Hf2Zr4CO2 (C2/m)

This crystal was modelled from Ti6CO2 (P-31m; itself a constructed crystal) by replacing Ti by Zr, then replacing 33.3% of the Zr by Hf in an ordered pattern.

We optimised the atoms and lattice with plane-wave r2SCAN in our DFT code, keeping the symmetry. For comparison we relaxed it with PBEsol (our DFT code) and the machine-learned potential SevenNet-0.

Computing times, on virtual CPUs of a shared AMD EPYC server
Method | k-points | One run
r2SCAN (our DFT code) | 7×7×6 | 90 s on 1 CPU
PBEsol (our DFT code) | 7×7×6 | 52 s on 1 CPU
LAK (VASP) | 7×7×6 | not given
SevenNet-0 | n/a | under 1 s on 1 CPU
One run is the wall time to compute the 9-atom cell from scratch, at fixed geometry with those k-points, plus any analysis of its bands, orbitals and charges, which differs between methods.

The formation energy's elemental references include diamond-cubic C. The density of states is a broadened average over interpolated bands, and can be 20% or more from the value at the Fermi level itself.

The crystal is monoclinic (C2/m). Its primitive cell in JSON:
{"lattice_angstrom": [[5.6429, 0.0214, 0.0132], [-2.8029, 4.8976, 0.0132], [0.0122, 0.0211, 5.2056]], "species": ["C", "O", "O", "Zr", "Zr", "Zr", "Zr", "Hf", "Hf"], "fractional": [[0.0, 0.0, 0.0], [0.3382, 0.6618, 0.5], [0.6618, 0.3382, 0.5], [0.3282, 0.0003, 0.2518], [0.6718, 0.9997, 0.7482], [0.0003, 0.3282, 0.2518], [0.9997, 0.6718, 0.7482], [0.6676, 0.6676, 0.2432], [0.3324, 0.3324, 0.7568]]}

Property | Method and value
Formation energy (eV/atom) | r2SCAN gives −1.518, PBEsol gives −1.460, SevenNet-0 gives −1.351
Volume per atom (Å³) | r2SCAN gives 16.02, PBEsol gives 15.61, SevenNet-0 gives 16.32
Bulk modulus (GPa) | r2SCAN gives 171, PBEsol gives 174
Density of states within 0.4 eV of E_F (states/eV per atom) | r2SCAN gives 0.71, PBEsol gives 0.79

It has no band gap in r2SCAN, and the states at the Fermi level are mainly Zr d and Hf d.

At 0 K, PBEsol finds no imaginary vibration at the zone centre, though SevenNet-0 finds a vibration that is very soft or unstable.